Relaxed point defects in CoCN2 (P63/mmc)

Each is one defect in a periodic cell, named by the atoms that it adds and removes. Nearby atoms may have rearranged, and its site needn't be the most stable one. Unless it was free, the lattice is the bulk crystal's, which may come from another functional.

One interstitial As atom (AsC18Co18N36, net moment 1 μB), relaxed in r2SCAN with the lattice free:
73
Lattice="4.7674 8.4874 -0.0262 9.5344 -0.0002 0 -0.0005 -22.5995 -9.2176" pbc="T T T"
Co 6.357 -17.063 -9.166
N 3.178 -14.967 -8.194
N 9.537 -14.967 -8.194
N 11.125 -12.23 -8.202
N 4.723 -12.102 -8.17
N 7.992 -12.102 -8.17
N 4.569 -18.037 -8.143
N 8.146 -18.037 -8.143
N 1.59 -17.816 -8.127
As 6.358 -14.39 -7.772
N 6.358 -16.166 -7.399
C 3.182 -14.997 -6.96
C 9.533 -14.997 -6.96
C 11.125 -12.246 -6.973
C 4.74 -12.092 -6.937
C 7.975 -12.092 -6.937
C 9.391 -9.551 -6.95
C 12.859 -9.551 -6.95
C 6.358 -9.324 -6.928
C 11.125 -7.453 -6.119
N 11.125 -6.08 -5.87
N 4.758 -6.552 -5.766
N 7.957 -6.552 -5.766
N 1.59 -12.26 -5.748
N 4.772 -12.1 -5.717
N 7.943 -12.1 -5.717
N 3.245 -9.522 -5.721
N 9.47 -9.523 -5.721
N 6.358 -9.326 -5.698
Co 11.125 -8.665 -4.79
Co 6.358 -5.613 -4.659
Co 9.556 -5.541 -4.677
Co 12.694 -5.541 -4.677
Co 6.358 -11.192 -4.571
Co 4.75 -8.452 -4.63
Co 7.965 -8.452 -4.63
Co 4.775 -2.794 -4.627
Co 7.94 -2.794 -4.627
N 3.115 -7.517 -3.663
N 9.6 -7.517 -3.663
N 4.76 -4.685 -3.59
N 7.955 -4.685 -3.59
N 6.358 -7.478 -3.524
N 11.125 -4.579 -3.526
N 6.358 -1.869 -3.545
N 9.539 -1.795 -3.458
N 12.711 -1.795 -3.458
C 4.82 0.972 -2.466
C 7.896 0.972 -2.466
C 4.776 -4.678 -2.359
C 7.94 -4.678 -2.359
C 1.591 -4.633 -2.303
C 6.358 -1.851 -2.321
C 11.125 1.011 -2.327
C 3.152 -1.824 -2.232
C 9.563 -1.825 -2.232
N 4.807 0.994 -1.233
N 7.909 0.994 -1.233
N 9.554 3.822 -1.164
N 12.696 3.822 -1.164
N 6.358 -1.848 -1.094
N 11.125 1.029 -1.093
N 6.358 3.793 -1.102
N 3.135 -1.854 -1
N 9.581 -1.854 -1
Co 6.358 0.057 -0.067
Co 4.766 2.84 -0.075
Co 7.95 2.84 -0.075
Co 3.345 0.18 -0.023
Co 9.371 0.18 -0.023
Co 11.125 2.916 -0.034
Co 9.527 5.698 -0.019
Co 12.723 5.698 -0.019
